Relaxed structures: InAs/InAs0.8125Sb0.1875 on GaSb(001)

Each layer is strained to the substrate's lattice, and an alloy is one quasirandom cell.

A superlattice of the two layers (As44In48Sb4), relaxed in r2SCAN:
96
Lattice="8.6394 0 0 0 8.6394 0 0 0 36.8975" pbc="T T T"
In 0 0.006 0.753
In 4.32 0.088 0.797
In 4.32 4.231 0.797
In 0 4.314 0.753
As 2.149 0.019 2.295
As 6.49 0.019 2.295
As 2.149 4.301 2.295
As 6.49 4.3 2.295
In 2.141 2.16 3.836
In 6.499 2.16 3.836
In 2.165 6.48 3.795
In 6.474 6.48 3.795
As 4.32 2.16 5.33
As 0 6.48 5.315
As 4.32 6.48 5.323
As 0 2.16 5.367
In 4.32 4.321 6.848
In 4.32 8.638 6.848
In 0 4.333 6.856
In 0 8.626 6.856
As 2.162 4.323 8.37
As 6.478 4.323 8.37
As 2.162 8.636 8.37
As 6.478 8.636 8.37
In 2.159 2.16 9.886
In 6.48 2.16 9.886
In 2.161 6.48 9.891
In 6.479 6.48 9.891
As 0 2.16 11.408
As 4.32 2.16 11.405
As 0 6.48 11.408
As 4.32 6.48 11.404
In 0 -0.001 12.928
In 0 4.32 12.928
In 4.32 4.323 12.921
In 4.32 8.636 12.921
As 2.164 4.325 14.443
As 6.476 4.325 14.443
As 2.164 8.634 14.443
As 6.476 8.634 14.443
In 2.176 2.16 15.95
In 6.464 2.16 15.951
In 2.162 6.48 15.971
In 6.478 6.48 15.971
As 0 2.16 17.438
As 4.32 2.16 17.49
As 0 6.479 17.494
As 4.32 6.48 17.496
In 0 0.028 18.98
In 4.32 0.001 19.013
In 0 4.291 18.98
In 4.32 4.319 19.013
As 2.146 0.025 20.517
As 6.493 0.025 20.517
As 2.146 4.294 20.517
As 6.493 4.294 20.517
In 2.082 6.48 21.989
In 6.558 6.48 21.989
In 2.169 2.16 22.084
In 6.471 2.16 22.084
As 0 2.16 23.588
As 4.32 2.16 23.64
As 0 6.48 23.584
Sb 4.32 6.48 23.629
In 0 0.002 25.104
In 0 4.317 25.104
In 4.32 0.084 25.262
In 4.32 4.236 25.262
As 2.104 0.013 26.703
As 6.535 0.013 26.703
As 2.104 4.306 26.703
As 6.535 4.306 26.703
In 2.057 2.16 28.236
In 6.582 2.16 28.236
In 2.07 6.48 28.218
In 6.569 6.48 28.218
As 0 2.16 29.85
As 0 6.48 29.849
Sb 4.32 2.16 29.86
Sb 4.32 6.48 29.859
In 0 0.013 31.377
In 0 4.306 31.377
In 4.32 -0.001 31.593
In 4.32 4.321 31.593
As 2.094 0.02 33.004
As 6.546 0.02 33.004
As 2.094 4.3 33.004
As 6.546 4.3 33.004
In 2.041 6.48 34.487
In 6.599 6.48 34.487
In 2.128 2.16 34.569
In 6.511 2.16 34.569
As 0 2.16 36.127
As 4.32 2.16 36.068
As 0 6.48 36.134
Sb 4.32 6.48 36.069
